Relaxed structures from a DFT study of these cases:
- a 2-atom Al cluster on Ru(0001), with a quarter layer of O in hcp hollows (2×2)
- a single Al adatom on Ru(0001), with a quarter layer of O in hcp hollows (2×2)
- a 3-atom Al cluster on Ru(0001), with a quarter layer of O in hcp hollows (2×2)
- a 4-atom Al cluster on Ru(0001), with a quarter layer of O in hcp hollows (2×2)
- a 5-atom Al cluster on Ru(0001), with a quarter layer of O in hcp hollows (2×2)
- a 6-atom Al cluster on Ru(0001), with a quarter layer of O in hcp hollows (2×2)

They can include metastable forms and reference structures, such as a clean host or a free molecule. Learned potentials proposed many of the starting structures, and made any amorphous part.

A slab (AlO4Ru64), relaxed in r2SCAN+rVV10 with the first 32 atoms held:
69
Lattice="10.788 0 0 -5.394 9.3427 0 0 0 26" pbc="T T F"
Ru -0.004 1.56 2
Ru 2.693 1.56 2
Ru 5.39 1.56 2
Ru 8.087 1.56 2
Ru -1.353 3.896 2
Ru 1.344 3.896 2
Ru 4.041 3.896 2
Ru 6.738 3.896 2
Ru -2.701 6.231 2
Ru -0.004 6.231 2
Ru 2.693 6.231 2
Ru 5.39 6.231 2
Ru -4.05 8.567 2
Ru -1.353 8.567 2
Ru 1.344 8.567 2
Ru 4.041 8.567 2
Ru 1.344 0.781 4.126
Ru 4.041 0.781 4.126
Ru 6.738 0.781 4.126
Ru 9.435 0.781 4.126
Ru -0.004 3.117 4.126
Ru 2.693 3.117 4.126
Ru 5.39 3.117 4.126
Ru 8.087 3.117 4.126
Ru -1.353 5.453 4.126
Ru 1.344 5.453 4.126
Ru 4.041 5.453 4.126
Ru 6.738 5.453 4.126
Ru -2.701 7.788 4.126
Ru -0.004 7.788 4.126
Ru 2.693 7.788 4.126
Ru 5.39 7.788 4.126
Ru -0.006 1.561 6.221
Ru 5.392 1.561 6.219
Ru 1.322 3.896 6.244
Ru -2.701 6.229 6.219
Ru 2.697 6.228 6.218
Ru 4.029 8.586 6.244
Ru 2.694 1.535 6.274
Ru 8.085 1.533 6.276
Ru -1.33 3.91 6.276
Ru 4.065 3.91 6.264
Ru 6.713 3.91 6.276
Ru -0.007 6.2 6.265
Ru 5.389 6.204 6.264
Ru -4.028 8.579 6.274
Ru -1.376 8.58 6.258
Ru 1.37 8.585 6.265
Ru 2.692 3.129 8.263
Ru 8.088 3.116 8.276
Ru 1.299 5.387 8.343
Ru -0.004 7.788 8.302
Ru 5.38 7.783 8.263
Ru 2.727 7.86 8.343
Ru 1.428 0.733 8.371
Ru 3.963 0.732 8.37
Ru 6.822 0.743 8.383
Ru 9.354 0.732 8.364
Ru -0.003 3.212 8.364
Ru 5.384 3.22 8.369
Ru -1.278 5.399 8.383
Ru 4.086 5.427 8.381
Ru 6.646 5.406 8.369
Ru -2.698 7.88 8.37
O -0.014 1.565 9.485
O 5.396 1.585 9.489
O -2.721 6.213 9.489
O 2.66 6.25 9.788
Al 1.182 7.104 10.38

A slab (AlO4Ru64), relaxed in RPBE with the first 32 atoms held:
69
Lattice="10.788 0 0 -5.394 9.3427 0 0 0 26" pbc="T T F"
Ru -0.004 1.56 2
Ru 2.693 1.56 2
Ru 5.39 1.56 2
Ru 8.087 1.56 2
Ru -1.353 3.896 2
Ru 1.344 3.896 2
Ru 4.041 3.896 2
Ru 6.738 3.896 2
Ru -2.701 6.231 2
Ru -0.004 6.231 2
Ru 2.693 6.231 2
Ru 5.39 6.231 2
Ru -4.05 8.567 2
Ru -1.353 8.567 2
Ru 1.344 8.567 2
Ru 4.041 8.567 2
Ru 1.344 0.781 4.126
Ru 4.041 0.781 4.126
Ru 6.738 0.781 4.126
Ru 9.435 0.781 4.126
Ru -0.004 3.117 4.126
Ru 2.693 3.117 4.126
Ru 5.39 3.117 4.126
Ru 8.087 3.117 4.126
Ru -1.353 5.453 4.126
Ru 1.344 5.453 4.126
Ru 4.041 5.453 4.126
Ru 6.738 5.453 4.126
Ru -2.701 7.788 4.126
Ru -0.004 7.788 4.126
Ru 2.693 7.788 4.126
Ru 5.39 7.788 4.126
Ru 2.693 1.54 6.33
Ru 8.084 1.536 6.329
Ru -0.008 1.562 6.261
Ru 5.392 1.561 6.259
Ru -1.334 3.91 6.33
Ru 1.325 3.894 6.297
Ru 4.06 3.906 6.314
Ru 6.716 3.908 6.328
Ru -2.701 6.229 6.259
Ru -0.011 6.208 6.317
Ru 2.696 6.229 6.262
Ru 5.39 6.209 6.314
Ru -4.032 8.576 6.33
Ru -1.371 8.577 6.315
Ru 1.361 8.584 6.317
Ru 4.033 8.585 6.297
Ru 2.693 3.129 8.355
Ru 8.087 3.117 8.369
Ru 1.32 5.406 8.431
Ru -0.005 7.788 8.398
Ru 2.72 7.832 8.431
Ru 5.379 7.782 8.355
Ru 1.419 0.738 8.472
Ru 3.97 0.739 8.471
Ru 9.362 0.74 8.461
Ru 6.813 0.75 8.484
Ru -0.005 3.201 8.461
Ru 5.386 3.207 8.464
Ru -1.289 5.404 8.484
Ru 4.066 5.438 8.466
Ru 6.658 5.411 8.464
Ru -2.7 7.871 8.471
O -0.013 1.565 9.643
O 5.393 1.588 9.648
O -2.724 6.215 9.648
O 2.652 6.254 9.969
Al 1.151 7.121 10.558

A slab (AlO4Ru64), relaxed in PBEsol with the first 32 atoms held:
69
Lattice="10.788 0 0 -5.394 9.3427 0 0 0 26" pbc="T T F"
Ru -0.004 1.56 2
Ru 2.693 1.56 2
Ru 5.39 1.56 2
Ru 8.087 1.56 2
Ru -1.353 3.896 2
Ru 1.344 3.896 2
Ru 4.041 3.896 2
Ru 6.738 3.896 2
Ru -2.701 6.231 2
Ru -0.004 6.231 2
Ru 2.693 6.231 2
Ru 5.39 6.231 2
Ru -4.05 8.567 2
Ru -1.353 8.567 2
Ru 1.344 8.567 2
Ru 4.041 8.567 2
Ru 1.344 0.781 4.126
Ru 4.041 0.781 4.126
Ru 6.738 0.781 4.126
Ru 9.435 0.781 4.126
Ru -0.004 3.117 4.126
Ru 2.693 3.117 4.126
Ru 5.39 3.117 4.126
Ru 8.087 3.117 4.126
Ru -1.353 5.453 4.126
Ru 1.344 5.453 4.126
Ru 4.041 5.453 4.126
Ru 6.738 5.453 4.126
Ru -2.701 7.788 4.126
Ru -0.004 7.788 4.126
Ru 2.693 7.788 4.126
Ru 5.39 7.788 4.126
Ru -0.006 1.561 6.216
Ru 5.392 1.561 6.215
Ru 1.324 3.895 6.238
Ru -2.701 6.229 6.215
Ru 2.697 6.229 6.212
Ru 4.032 8.585 6.238
Ru 2.693 1.537 6.266
Ru 8.085 1.534 6.267
Ru -1.331 3.91 6.267
Ru 4.063 3.908 6.255
Ru 6.714 3.909 6.267
Ru -0.008 6.202 6.256
Ru 5.389 6.207 6.255
Ru -4.03 8.577 6.266
Ru -1.375 8.579 6.252
Ru 1.368 8.585 6.255
Ru 9.358 0.736 8.349
Ru 2.693 3.128 8.253
Ru 8.087 3.117 8.266
Ru -0.004 3.206 8.349
Ru 1.306 5.391 8.327
Ru -0.006 7.789 8.288
Ru 5.38 7.783 8.254
Ru 2.727 7.852 8.327
Ru 1.423 0.736 8.356
Ru 3.967 0.737 8.355
Ru 6.816 0.747 8.368
Ru 5.383 3.214 8.353
Ru -1.284 5.402 8.369
Ru 4.077 5.432 8.36
Ru 6.651 5.41 8.353
Ru -2.7 7.875 8.355
O -0.012 1.564 9.468
O 5.393 1.584 9.473
O -2.721 6.216 9.473
O 2.676 6.241 9.756
Al 1.178 7.106 10.357

A slab (Al2O4Ru64), relaxed in r2SCAN+rVV10 with the first 32 atoms held:
70
Lattice="10.788 0 0 -5.394 9.3427 0 0 0 26" pbc="T T F"
Ru -0.004 1.56 2
Ru 2.693 1.56 2
Ru 5.39 1.56 2
Ru 8.087 1.56 2
Ru -1.353 3.896 2
Ru 1.344 3.896 2
Ru 4.041 3.896 2
Ru 6.738 3.896 2
Ru -2.701 6.231 2
Ru -0.004 6.231 2
Ru 2.693 6.231 2
Ru 5.39 6.231 2
Ru -4.05 8.567 2
Ru -1.353 8.567 2
Ru 1.344 8.567 2
Ru 4.041 8.567 2
Ru 1.344 0.781 4.126
Ru 4.041 0.781 4.126
Ru 6.738 0.781 4.126
Ru 9.435 0.781 4.126
Ru -0.004 3.117 4.126
Ru 2.693 3.117 4.126
Ru 5.39 3.117 4.126
Ru 8.087 3.117 4.126
Ru -1.353 5.453 4.126
Ru 1.344 5.453 4.126
Ru 4.041 5.453 4.126
Ru 6.738 5.453 4.126
Ru -2.701 7.788 4.126
Ru -0.004 7.788 4.126
Ru 2.693 7.788 4.126
Ru 5.39 7.788 4.126
Ru -0.005 1.559 6.206
Ru 5.388 1.561 6.221
Ru -2.707 6.239 6.211
Ru 2.696 6.234 6.202
Ru 5.38 6.218 6.245
Ru 2.693 1.533 6.275
Ru 8.092 1.542 6.256
Ru -1.335 3.899 6.25
Ru 1.319 3.912 6.273
Ru 4.058 3.905 6.27
Ru 6.711 3.907 6.259
Ru 0.013 6.217 6.252
Ru -4.029 8.579 6.262
Ru -1.378 8.582 6.266
Ru 1.359 8.577 6.275
Ru 4.019 8.58 6.268
Ru 2.686 3.12 8.282
Ru 8.072 3.145 8.308
Ru 6.65 5.427 8.344
Ru -1.308 5.462 8.341
Ru -0.014 7.781 8.281
Ru 5.391 7.788 8.263
Ru 1.423 0.731 8.368
Ru 3.949 0.718 8.37
Ru 6.821 0.746 8.368
Ru 9.358 0.746 8.367
Ru 0.005 3.152 8.397
Ru 5.38 3.212 8.377
Ru 1.313 5.442 8.412
Ru 4.123 5.407 8.359
Ru -2.702 7.852 8.38
Ru 2.693 7.895 8.37
O 0.007 1.477 9.529
O 5.358 1.554 9.48
O 2.785 6.28 9.519
O -2.835 6.243 9.751
Al -2.585 4.556 10.425
Al 0.022 4.694 10.406

A slab (Al2O4Ru64), relaxed in r2SCAN+rVV10 with the first 32 atoms held:
70
Lattice="10.788 0 0 -5.394 9.3427 0 0 0 26" pbc="T T F"
Ru -0.004 1.56 2
Ru 2.693 1.56 2
Ru 5.39 1.56 2
Ru 8.087 1.56 2
Ru -1.353 3.896 2
Ru 1.344 3.896 2
Ru 4.041 3.896 2
Ru 6.738 3.896 2
Ru -2.701 6.231 2
Ru -0.004 6.231 2
Ru 2.693 6.231 2
Ru 5.39 6.231 2
Ru -4.05 8.567 2
Ru -1.353 8.567 2
Ru 1.344 8.567 2
Ru 4.041 8.567 2
Ru 1.344 0.781 4.126
Ru 4.041 0.781 4.126
Ru 6.738 0.781 4.126
Ru 9.435 0.781 4.126
Ru -0.004 3.117 4.126
Ru 2.693 3.117 4.126
Ru 5.39 3.117 4.126
Ru 8.087 3.117 4.126
Ru -1.353 5.453 4.126
Ru 1.344 5.453 4.126
Ru 4.041 5.453 4.126
Ru 6.738 5.453 4.126
Ru -2.701 7.788 4.126
Ru -0.004 7.788 4.126
Ru 2.693 7.788 4.126
Ru 5.39 7.788 4.126
Ru 2.693 1.542 6.241
Ru -0.008 1.56 6.214
Ru 5.395 1.556 6.227
Ru -1.342 3.92 6.248
Ru 4.057 3.904 6.241
Ru -2.694 6.227 6.225
Ru -0.02 6.21 6.249
Ru 2.691 6.234 6.214
Ru 5.399 6.219 6.24
Ru -4.034 8.565 6.24
Ru 8.081 1.533 6.264
Ru 1.326 3.906 6.25
Ru 6.718 3.905 6.272
Ru -1.371 8.579 6.272
Ru 1.365 8.585 6.264
Ru 4.021 8.579 6.267
Ru -0.041 3.138 8.343
Ru 2.686 3.12 8.33
Ru 8.097 3.111 8.265
Ru 1.307 5.473 8.344
Ru 0.006 7.782 8.266
Ru 5.381 7.793 8.257
Ru 1.399 0.712 8.361
Ru 3.971 0.734 8.383
Ru 6.866 0.708 8.372
Ru 9.422 0.785 8.364
Ru 5.396 3.2 8.383
Ru -1.236 5.385 8.361
Ru 4.129 5.439 8.361
Ru 6.668 5.405 8.357
Ru 2.683 7.797 8.364
Ru -2.695 7.872 8.357
O 5.453 1.522 9.468
O -2.669 6.212 9.459
O 0.015 1.603 9.822
O 2.665 6.192 9.821
Al 1.611 2.214 10.412
Al 2.936 4.505 10.412

A slab (Al2O4Ru64), relaxed in r2SCAN+rVV10 with the first 32 atoms held:
70
Lattice="10.788 0 0 -5.394 9.3427 0 0 0 26" pbc="T T F"
Ru -0.004 1.56 2
Ru 2.693 1.56 2
Ru 5.39 1.56 2
Ru 8.087 1.56 2
Ru -1.353 3.896 2
Ru 1.344 3.896 2
Ru 4.041 3.896 2
Ru 6.738 3.896 2
Ru -2.701 6.231 2
Ru -0.004 6.231 2
Ru 2.693 6.231 2
Ru 5.39 6.231 2
Ru -4.05 8.567 2
Ru -1.353 8.567 2
Ru 1.344 8.567 2
Ru 4.041 8.567 2
Ru 1.344 0.781 4.126
Ru 4.041 0.781 4.126
Ru 6.738 0.781 4.126
Ru 9.435 0.781 4.126
Ru -0.004 3.117 4.126
Ru 2.693 3.117 4.126
Ru 5.39 3.117 4.126
Ru 8.087 3.117 4.126
Ru -1.353 5.453 4.126
Ru 1.344 5.453 4.126
Ru 4.041 5.453 4.126
Ru 6.738 5.453 4.126
Ru -2.701 7.788 4.126
Ru -0.004 7.788 4.126
Ru 2.693 7.788 4.126
Ru 5.39 7.788 4.126
Ru 8.106 1.545 6.248
Ru -0.006 1.557 6.222
Ru 5.386 1.566 6.213
Ru 1.333 3.892 6.237
Ru -2.708 6.226 6.221
Ru -0.006 6.204 6.218
Ru 2.689 6.231 6.249
Ru -1.386 8.585 6.249
Ru 1.366 8.576 6.227
Ru 4.034 8.588 6.242
Ru 2.688 1.552 6.258
Ru -1.335 3.906 6.278
Ru 4.059 3.894 6.26
Ru 6.716 3.913 6.269
Ru 5.4 6.216 6.264
Ru -4.038 8.574 6.28
Ru 6.768 0.797 8.324
Ru 8.076 3.112 8.27
Ru 2.705 3.154 8.276
Ru 4.048 5.463 8.315
Ru 0.006 7.8 8.253
Ru 2.729 7.803 8.329
Ru 5.344 7.767 8.284
Ru 1.419 0.735 8.369
Ru 9.325 0.722 8.358
Ru 3.962 0.764 8.387
Ru 5.397 3.125 8.373
Ru -0.014 3.208 8.363
Ru -1.276 5.414 8.373
Ru 1.313 5.398 8.364
Ru 6.625 5.387 8.373
Ru -2.709 7.874 8.387
O -0.025 1.544 9.46
O -2.749 6.206 9.473
O 5.395 1.475 9.879
Al 1.249 6.897 10.33
Al -0.043 9.106 10.379
O 0.671 8.031 11.512

A slab (Al2O4Ru64), relaxed in RPBE with the first 32 atoms held:
70
Lattice="10.788 0 0 -5.394 9.3427 0 0 0 26" pbc="T T F"
Ru -0.004 1.56 2
Ru 2.693 1.56 2
Ru 5.39 1.56 2
Ru 8.087 1.56 2
Ru -1.353 3.896 2
Ru 1.344 3.896 2
Ru 4.041 3.896 2
Ru 6.738 3.896 2
Ru -2.701 6.231 2
Ru -0.004 6.231 2
Ru 2.693 6.231 2
Ru 5.39 6.231 2
Ru -4.05 8.567 2
Ru -1.353 8.567 2
Ru 1.344 8.567 2
Ru 4.041 8.567 2
Ru 1.344 0.781 4.126
Ru 4.041 0.781 4.126
Ru 6.738 0.781 4.126
Ru 9.435 0.781 4.126
Ru -0.004 3.117 4.126
Ru 2.693 3.117 4.126
Ru 5.39 3.117 4.126
Ru 8.087 3.117 4.126
Ru -1.353 5.453 4.126
Ru 1.344 5.453 4.126
Ru 4.041 5.453 4.126
Ru 6.738 5.453 4.126
Ru -2.701 7.788 4.126
Ru -0.004 7.788 4.126
Ru 2.693 7.788 4.126
Ru 5.39 7.788 4.126
Ru -0.004 1.562 6.248
Ru 2.695 6.232 6.245
Ru 2.692 1.539 6.325
Ru 8.09 1.545 6.309
Ru 5.388 1.562 6.262
Ru -1.336 3.897 6.304
Ru 1.323 3.908 6.327
Ru 4.054 3.903 6.323
Ru 6.715 3.903 6.311
Ru -2.704 6.237 6.257
Ru 0.009 6.22 6.305
Ru 5.38 6.221 6.297
Ru -4.033 8.578 6.313
Ru -1.372 8.578 6.319
Ru 1.355 8.575 6.331
Ru 4.023 8.579 6.324
Ru 2.688 3.12 8.376
Ru 8.076 3.141 8.404
Ru 6.671 5.438 8.428
Ru -1.319 5.462 8.442
Ru -0.014 7.781 8.372
Ru 5.391 7.789 8.351
Ru 1.412 0.738 8.462
Ru 3.958 0.728 8.463
Ru 6.813 0.747 8.467
Ru 9.365 0.747 8.466
Ru 0.005 3.136 8.5
Ru 5.378 3.198 8.473
Ru 4.114 5.414 8.455
Ru 1.33 5.451 8.51
Ru -2.701 7.835 8.466
Ru 2.694 7.879 8.469
O 5.357 1.547 9.636
O 0.006 1.466 9.687
O 2.797 6.282 9.684
O -2.852 6.249 9.925
Al 0.049 4.694 10.547
Al -2.599 4.519 10.577

A slab (Al2O4Ru64), relaxed in PBEsol with the first 32 atoms held:
70
Lattice="10.788 0 0 -5.394 9.3427 0 0 0 26" pbc="T T F"
Ru -0.004 1.56 2
Ru 2.693 1.56 2
Ru 5.39 1.56 2
Ru 8.087 1.56 2
Ru -1.353 3.896 2
Ru 1.344 3.896 2
Ru 4.041 3.896 2
Ru 6.738 3.896 2
Ru -2.701 6.231 2
Ru -0.004 6.231 2
Ru 2.693 6.231 2
Ru 5.39 6.231 2
Ru -4.05 8.567 2
Ru -1.353 8.567 2
Ru 1.344 8.567 2
Ru 4.041 8.567 2
Ru 1.344 0.781 4.126
Ru 4.041 0.781 4.126
Ru 6.738 0.781 4.126
Ru 9.435 0.781 4.126
Ru -0.004 3.117 4.126
Ru 2.693 3.117 4.126
Ru 5.39 3.117 4.126
Ru 8.087 3.117 4.126
Ru -1.353 5.453 4.126
Ru 1.344 5.453 4.126
Ru 4.041 5.453 4.126
Ru 6.738 5.453 4.126
Ru -2.701 7.788 4.126
Ru -0.004 7.788 4.126
Ru 2.693 7.788 4.126
Ru 5.39 7.788 4.126
Ru 8.091 1.543 6.249
Ru -0.005 1.559 6.203
Ru 5.387 1.561 6.218
Ru -1.337 3.897 6.241
Ru -2.707 6.239 6.205
Ru 0.011 6.22 6.243
Ru 2.696 6.234 6.199
Ru 5.38 6.22 6.24
Ru 2.692 1.536 6.265
Ru 1.321 3.909 6.265
Ru 4.056 3.905 6.262
Ru 6.712 3.907 6.251
Ru -4.032 8.578 6.255
Ru -1.375 8.58 6.258
Ru 1.356 8.575 6.267
Ru 4.021 8.579 6.262
Ru 2.687 3.119 8.273
Ru 8.073 3.141 8.295
Ru 4.119 5.409 8.345
Ru 6.66 5.432 8.33
Ru -1.315 5.463 8.323
Ru -0.016 7.781 8.271
Ru 5.391 7.788 8.255
Ru 1.418 0.735 8.352
Ru 3.954 0.723 8.354
Ru 6.817 0.745 8.353
Ru 9.362 0.745 8.352
Ru 0.003 3.145 8.381
Ru 5.38 3.204 8.362
Ru 1.318 5.447 8.388
Ru -2.702 7.843 8.359
Ru 2.692 7.885 8.354
O 0.006 1.478 9.511
O 5.363 1.551 9.463
O 2.781 6.276 9.503
O -2.822 6.257 9.725
Al -2.594 4.545 10.407
Al 0.022 4.7 10.382

A slab (Al3O4Ru64), relaxed in r2SCAN+rVV10 with the first 32 atoms held:
71
Lattice="10.788 0 0 -5.394 9.3427 0 0 0 26" pbc="T T F"
Ru -0.004 1.56 2
Ru 2.693 1.56 2
Ru 5.39 1.56 2
Ru 8.087 1.56 2
Ru -1.353 3.896 2
Ru 1.344 3.896 2
Ru 4.041 3.896 2
Ru 6.738 3.896 2
Ru -2.701 6.231 2
Ru -0.004 6.231 2
Ru 2.693 6.231 2
Ru 5.39 6.231 2
Ru -4.05 8.567 2
Ru -1.353 8.567 2
Ru 1.344 8.567 2
Ru 4.041 8.567 2
Ru 1.344 0.781 4.126
Ru 4.041 0.781 4.126
Ru 6.738 0.781 4.126
Ru 9.435 0.781 4.126
Ru -0.004 3.117 4.126
Ru 2.693 3.117 4.126
Ru 5.39 3.117 4.126
Ru 8.087 3.117 4.126
Ru -1.353 5.453 4.126
Ru 1.344 5.453 4.126
Ru 4.041 5.453 4.126
Ru 6.738 5.453 4.126
Ru -2.701 7.788 4.126
Ru -0.004 7.788 4.126
Ru 2.693 7.788 4.126
Ru 5.39 7.788 4.126
Ru -0.004 1.562 6.205
Ru 5.376 1.562 6.207
Ru 4.043 3.898 6.225
Ru -2.705 6.231 6.225
Ru 2.686 6.221 6.207
Ru 1.353 8.574 6.236
Ru 2.692 1.536 6.262
Ru 8.091 1.538 6.263
Ru -1.334 3.901 6.262
Ru 1.322 3.91 6.261
Ru 6.72 3.913 6.26
Ru -0.006 6.212 6.271
Ru 5.394 6.209 6.261
Ru -4.038 8.584 6.262
Ru -1.371 8.578 6.27
Ru 4.024 8.583 6.263
Ru 2.694 3.119 8.257
Ru 8.061 3.118 8.316
Ru 5.371 3.184 8.323
Ru 4.089 5.404 8.322
Ru 0.005 7.795 8.281
Ru 5.378 7.765 8.316
Ru 1.415 0.738 8.37
Ru 3.98 0.746 8.38
Ru 6.736 0.746 8.353
Ru 9.404 0.764 8.404
Ru -0.007 3.201 8.369
Ru -1.261 5.398 8.368
Ru 1.283 5.421 8.379
Ru 6.644 5.399 8.394
Ru 2.659 7.804 8.353
Ru -2.704 7.896 8.368
O 0.058 1.597 9.526
O -2.693 6.237 9.457
O 5.298 1.679 9.756
O 2.751 6.094 9.759
Al 6.873 2.324 10.435
Al 4.097 7.137 10.434
Al 2.678 9.338 10.439

A slab (Al3O4Ru64), relaxed in r2SCAN+rVV10 with the first 32 atoms held:
71
Lattice="10.788 0 0 -5.394 9.3427 0 0 0 26" pbc="T T F"
Ru -0.004 1.56 2
Ru 2.693 1.56 2
Ru 5.39 1.56 2
Ru 8.087 1.56 2
Ru -1.353 3.896 2
Ru 1.344 3.896 2
Ru 4.041 3.896 2
Ru 6.738 3.896 2
Ru -2.701 6.231 2
Ru -0.004 6.231 2
Ru 2.693 6.231 2
Ru 5.39 6.231 2
Ru -4.05 8.567 2
Ru -1.353 8.567 2
Ru 1.344 8.567 2
Ru 4.041 8.567 2
Ru 1.344 0.781 4.126
Ru 4.041 0.781 4.126
Ru 6.738 0.781 4.126
Ru 9.435 0.781 4.126
Ru -0.004 3.117 4.126
Ru 2.693 3.117 4.126
Ru 5.39 3.117 4.126
Ru 8.087 3.117 4.126
Ru -1.353 5.453 4.126
Ru 1.344 5.453 4.126
Ru 4.041 5.453 4.126
Ru 6.738 5.453 4.126
Ru -2.701 7.788 4.126
Ru -0.004 7.788 4.126
Ru 2.693 7.788 4.126
Ru 5.39 7.788 4.126
Ru 2.705 1.549 6.246
Ru 0.005 1.569 6.205
Ru 5.385 1.56 6.201
Ru 1.327 3.893 6.243
Ru -2.698 6.23 6.225
Ru 2.698 6.221 6.207
Ru 4.033 8.581 6.245
Ru 8.074 1.54 6.259
Ru -1.336 3.907 6.263
Ru 4.064 3.907 6.263
Ru 6.723 3.903 6.28
Ru -0.009 6.204 6.262
Ru 5.384 6.213 6.257
Ru -4.031 8.572 6.268
Ru -1.363 8.579 6.258
Ru 1.358 8.583 6.267
Ru 1.438 0.754 8.342
Ru 2.692 3.119 8.258
Ru 8.098 3.109 8.286
Ru 1.305 5.407 8.33
Ru 0.004 7.763 8.316
Ru 2.71 7.79 8.347
Ru 5.394 7.804 8.316
Ru 3.977 0.735 8.36
Ru 6.774 0.778 8.403
Ru 9.416 0.805 8.355
Ru -0.01 3.153 8.358
Ru 5.389 3.212 8.369
Ru -1.25 5.375 8.376
Ru 4.095 5.427 8.376
Ru 6.641 5.412 8.368
Ru -2.682 7.878 8.38
O 5.316 1.61 9.523
O -2.682 6.193 9.457
O 0.163 1.583 9.769
O 2.638 6.116 9.768
Al 8.077 0.037 10.422
Al 1.278 7.138 10.44
Al 5.326 9.241 10.433

A slab (Al3O4Ru64), relaxed in r2SCAN+rVV10 with the first 32 atoms held:
71
Lattice="10.788 0 0 -5.394 9.3427 0 0 0 26" pbc="T T F"
Ru -0.004 1.56 2
Ru 2.693 1.56 2
Ru 5.39 1.56 2
Ru 8.087 1.56 2
Ru -1.353 3.896 2
Ru 1.344 3.896 2
Ru 4.041 3.896 2
Ru 6.738 3.896 2
Ru -2.701 6.231 2
Ru -0.004 6.231 2
Ru 2.693 6.231 2
Ru 5.39 6.231 2
Ru -4.05 8.567 2
Ru -1.353 8.567 2
Ru 1.344 8.567 2
Ru 4.041 8.567 2
Ru 1.344 0.781 4.126
Ru 4.041 0.781 4.126
Ru 6.738 0.781 4.126
Ru 9.435 0.781 4.126
Ru -0.004 3.117 4.126
Ru 2.693 3.117 4.126
Ru 5.39 3.117 4.126
Ru 8.087 3.117 4.126
Ru -1.353 5.453 4.126
Ru 1.344 5.453 4.126
Ru 4.041 5.453 4.126
Ru 6.738 5.453 4.126
Ru -2.701 7.788 4.126
Ru -0.004 7.788 4.126
Ru 2.693 7.788 4.126
Ru 5.39 7.788 4.126
Ru 8.086 1.546 6.249
Ru -0.004 1.552 6.212
Ru 5.389 1.553 6.213
Ru -1.354 3.909 6.246
Ru 1.344 3.923 6.235
Ru 4.042 3.922 6.236
Ru 6.739 3.909 6.246
Ru -2.701 6.233 6.24
Ru 2.693 6.238 6.226
Ru 2.692 1.533 6.259
Ru 0.003 6.213 6.256
Ru 5.382 6.214 6.255
Ru -4.028 8.581 6.26
Ru -1.374 8.581 6.26
Ru 1.364 8.564 6.255
Ru 4.021 8.564 6.255
Ru 1.333 0.777 8.344
Ru 4.052 0.777 8.344
Ru 0.05 3.144 8.301
Ru 2.693 3.1 8.252
Ru 5.337 3.145 8.304
Ru -0.017 7.791 8.265
Ru 5.403 7.791 8.265
Ru -2.701 7.852 8.348
Ru 6.732 0.741 8.353
Ru 9.441 0.743 8.354
Ru 8.086 3.092 8.376
Ru -1.289 5.443 8.404
Ru 1.259 5.4 8.35
Ru 4.127 5.399 8.35
Ru 6.675 5.445 8.402
Ru 2.693 7.914 8.357
O 2.693 6.246 9.436
O -2.7 6.359 9.783
O -0.018 1.584 9.855
O 5.399 1.579 9.855
Al -1.267 2.72 10.448
Al 6.666 2.69 10.449
Al -2.717 4.828 10.697

A slab (Al3O4Ru64), relaxed in r2SCAN+rVV10 with the first 32 atoms held:
71
Lattice="10.788 0 0 -5.394 9.3427 0 0 0 26" pbc="T T F"
Ru -0.004 1.56 2
Ru 2.693 1.56 2
Ru 5.39 1.56 2
Ru 8.087 1.56 2
Ru -1.353 3.896 2
Ru 1.344 3.896 2
Ru 4.041 3.896 2
Ru 6.738 3.896 2
Ru -2.701 6.231 2
Ru -0.004 6.231 2
Ru 2.693 6.231 2
Ru 5.39 6.231 2
Ru -4.05 8.567 2
Ru -1.353 8.567 2
Ru 1.344 8.567 2
Ru 4.041 8.567 2
Ru 1.344 0.781 4.126
Ru 4.041 0.781 4.126
Ru 6.738 0.781 4.126
Ru 9.435 0.781 4.126
Ru -0.004 3.117 4.126
Ru 2.693 3.117 4.126
Ru 5.39 3.117 4.126
Ru 8.087 3.117 4.126
Ru -1.353 5.453 4.126
Ru 1.344 5.453 4.126
Ru 4.041 5.453 4.126
Ru 6.738 5.453 4.126
Ru -2.701 7.788 4.126
Ru -0.004 7.788 4.126
Ru 2.693 7.788 4.126
Ru 5.39 7.788 4.126
Ru -0.006 1.56 6.228
Ru 2.677 1.558 6.231
Ru 5.387 1.561 6.229
Ru 8.098 1.558 6.232
Ru 4.035 3.91 6.231
Ru 6.742 3.909 6.232
Ru -2.705 6.233 6.229
Ru 2.692 6.233 6.228
Ru -1.362 8.557 6.232
Ru 1.352 8.558 6.232
Ru -1.338 3.906 6.278
Ru 1.327 3.906 6.277
Ru -0.006 6.213 6.278
Ru 5.388 6.211 6.271
Ru -4.033 8.579 6.271
Ru 4.023 8.577 6.271
Ru 3.954 0.733 8.334
Ru 6.821 0.733 8.335
Ru 2.709 3.107 8.311
Ru 8.068 3.107 8.312
Ru 5.388 3.217 8.335
Ru -0.005 7.809 8.312
Ru 5.39 7.788 8.275
Ru 1.409 0.73 8.364
Ru 9.367 0.729 8.364
Ru -0.006 3.208 8.381
Ru -1.277 5.409 8.381
Ru 1.265 5.409 8.381
Ru 4.118 5.423 8.364
Ru 6.658 5.422 8.364
Ru -2.715 7.873 8.364
Ru 2.704 7.873 8.364
O -0.006 1.545 9.499
O -2.717 6.24 9.5
O 2.704 6.24 9.499
Al 5.388 0.009 10.28
Al 4.044 2.337 10.279
Al 6.732 2.337 10.28
O 5.388 1.561 11.323
